Relaxed surfaces of TiLu5Zr2N8 (R-3m)

Miller indices refer to the conventional cell with roughly a = 3.3 Å, c = 64.4 Å. A slab's termination, or an adsorbate's site, needn't be the most stable one. Unless it was free, the lattice is the bulk crystal's, which may come from another functional.

A (1 0 -1 16) slab (25 Lu, 40 N, 5 Ti and 10 Zr atoms), relaxed in r2SCAN:
80
Lattice="3.2655 0 0 0 26.2066 0 0 0 24.6833" pbc="T T F"
N 0 0.108 7.663
N 0 3.259 7.702
Lu 1.633 4.959 7.72
N 0 6.688 7.695
Lu 1.633 11.592 7.723
N 0 13.23 7.701
Lu 1.633 14.943 7.748
N 0 22.883 7.721
Lu 1.633 24.503 7.697
Zr 1.633 1.659 7.798
Zr 1.633 8.266 7.844
N 0 9.831 7.753
N 0 16.659 7.844
Lu 1.633 21.206 7.84
N 0 19.562 7.97
Ti 1.633 18.145 8.11
N 1.633 1.676 9.909
N 1.633 8.274 9.95
N 1.633 24.538 9.943
Zr 0 3.33 10.039
N 1.633 4.925 9.956
N 1.633 11.513 9.983
Lu 0 13.192 10.042
N 1.633 14.853 10.007
N 1.633 18.187 10.05
Lu 0 26.162 10.009
Lu 0 6.564 10.06
Zr 0 9.931 10.079
Lu 0 16.485 10.111
N 1.633 21.205 10.099
Lu 0 22.852 10.075
Ti 0 19.752 10.162
Lu 1.633 1.638 12.291
N 0 3.299 12.313
Zr 1.633 4.912 12.317
Lu 1.633 8.22 12.342
N 0 9.89 12.318
N 0 19.814 12.298
Ti 1.633 21.324 12.342
Lu 1.633 24.484 12.333
N 0 26.176 12.285
N 0 6.551 12.365
Zr 1.633 11.528 12.366
N 0 13.142 12.37
Lu 1.633 14.803 12.393
N 0 16.471 12.398
Lu 1.633 18.163 12.35
N 0 22.834 12.385
Ti 0 22.895 14.521
Lu 0 3.249 14.642
Zr 0 6.509 14.605
Lu 0 9.877 14.623
Zr 0 13.111 14.644
Lu 0 19.795 14.608
N 1.633 21.443 14.584
N 1.633 24.46 14.634
Lu 0 26.162 14.572
N 1.633 1.588 14.677
N 1.633 4.928 14.701
N 1.633 8.166 14.734
N 1.633 11.516 14.728
Lu 0 16.486 14.674
N 1.633 18.109 14.74
N 1.633 14.765 14.774
Ti 1.633 24.502 16.574
N 0 23.085 16.713
Zr 1.633 8.175 16.839
Lu 1.633 21.442 16.843
N 0 25.989 16.84
Lu 1.633 1.498 16.935
N 0 6.61 16.93
Zr 1.633 14.782 16.886
N 0 3.211 16.982
Lu 1.633 4.849 16.96
N 0 9.753 16.989
Lu 1.633 11.482 16.964
N 0 13.182 16.982
N 0 16.333 17.02
Lu 1.633 18.144 16.986
N 0 19.764 16.963

A (1 0 -1 10) slab (20 Lu, 32 N, 4 Ti and 8 Zr atoms), relaxed in r2SCAN:
64
Lattice="3.2655 0 0 0 23.4128 0 0 0 25.6513" pbc="T T F"
Lu 0 14.968 7.747
N 0 5.062 7.948
N 1.633 16.444 8.074
Zr 1.633 6.234 8.221
Lu 0 18.123 8.485
N 0 7.954 8.628
Lu 1.633 9.493 8.908
N 1.633 19.691 8.889
N 0 11.157 9.304
Ti 0 21.1 9.411
N 1.633 22.476 9.478
Lu 0 0.695 9.601
Zr 1.633 12.641 9.636
N 1.633 2.324 9.793
Lu 0 3.935 9.829
N 0 14.284 9.93
N 1.633 5.835 10.357
Lu 1.633 15.903 10.377
N 0 17.536 10.677
Zr 0 7.397 10.797
N 1.633 8.951 11.115
Lu 1.633 19.1 11.104
N 0 20.772 11.317
Lu 0 10.579 11.55
Ti 1.633 22.293 11.685
N 0 0.319 11.837
N 1.633 12.255 11.81
Lu 1.633 1.981 12.036
Zr 0 13.802 12.21
N 0 3.633 12.3
Lu 1.633 5.23 12.596
N 1.633 15.387 12.659
N 0 6.887 12.993
Lu 0 17.044 13.055
Zr 1.633 8.472 13.442
N 1.633 18.641 13.352
Lu 0 20.293 13.615
N 0 10.019 13.841
N 1.633 21.956 13.815
Ti 0 23.394 13.966
Lu 1.633 11.695 14.101
N 1.633 1.502 14.334
Lu 0 3.174 14.547
N 0 13.324 14.537
Zr 1.633 14.877 14.854
N 1.633 4.739 14.975
Lu 0 6.371 15.274
N 0 16.44 15.295
N 1.633 7.99 15.721
Lu 1.633 18.339 15.822
N 0 19.95 15.859
Zr 0 9.633 16.015
Lu 1.633 21.58 16.05
Ti 1.633 1.174 16.24
N 0 23.211 16.174
N 1.633 11.117 16.347
Lu 0 12.781 16.743
N 0 2.583 16.762
N 1.633 14.32 17.024
Lu 1.633 4.151 17.166
Zr 0 16.04 17.43
N 0 5.83 17.577
N 1.633 17.212 17.704
Lu 1.633 7.306 17.904
